Crystal record: Zr2MnSi2 (C2/m)

Zr2MnSi2 was modelled from Zr2FeSi2 (C2/m; itself a constructed crystal) by replacing Fe by Mn.

Method
The DFT code relaxed the cell in r2SCAN, with the DFT code's soft PAW datasets, plane waves to 500 eV, Gaussian smearing of 0.1 eV. A copy was also relaxed with the hybrid HSE03 and PBEsol.

Computing times, on virtual CPUs of a shared AMD EPYC server
Method | k-points | One run
r2SCAN | 9×9×4 | 81 s on 1 CPU
PBEsol | 9×9×4 | 54 s on 1 CPU
r2SCAN+rVV10 | 9×9×4 | 1.8 min on 2 CPUs
HSE03 | 9×9×4 | 49 s on 8 CPUs
One run is the wall time to compute the 10-atom cell from scratch, at fixed geometry with those k-points, plus any analysis of its bands, orbitals and charges, which differs between methods.

The properties listed below are for a state with no moment on Mn. The formation energy's elemental references include antiferromagnetic fcc Mn. HSE03 tends to make a metal's bands too wide and its moments too large, so a GGA is often nearer to measurement. HSE03 is the screened hybrid HSE with about the range that was first printed for it, which is shorter than HSE06's. The density of states is a broadened average over interpolated bands, and can be 20% or more from the value at the Fermi level itself.

Properties
Property | Method and value
Formation energy (eV/atom) | r2SCAN gives −0.737, PBEsol gives −0.853
Volume per atom (Å³) | r2SCAN gives 16.24, HSE03 gives 16.14, PBEsol gives 15.92
Bulk modulus (GPa) | r2SCAN gives 162, PBEsol gives 166
Density of states at E_F (states/eV per atom) | r2SCAN gives 0.73, HSE03 gives 0.51, PBEsol gives 0.79
Shear modulus (GPa) | r2SCAN gives 95, PBEsol gives 93
Debye temperature from elasticity (K) | r2SCAN gives 521, PBEsol gives 512

It has no band gap in r2SCAN, and the states at the Fermi level are mainly Mn d and Zr d. It has none in HSE03 either.

Stability
At 0 K, PBEsol finds no imaginary vibration at the zone centre.

Structure
The crystal is monoclinic (C2/m). Its primitive cell in POSCAR format:
Zr2MnSi2
1.0
-2.3796 -1.9521 -4.3433
-2.3796 1.9521 -4.3433
9.5707 0 -0.0149
Si Mn Zr
4 2 4
Direct
0.3521 0.3521 0.9307
0.6479 0.6479 0.0693
0.489 0.489 0.6229
0.511 0.511 0.3771
0.2787 0.2787 0.128
0.7213 0.7213 0.872
0.9991 0.9991 0.1736
0.0009 0.0009 0.8264
0.1888 0.1888 0.6034
0.8112 0.8112 0.3966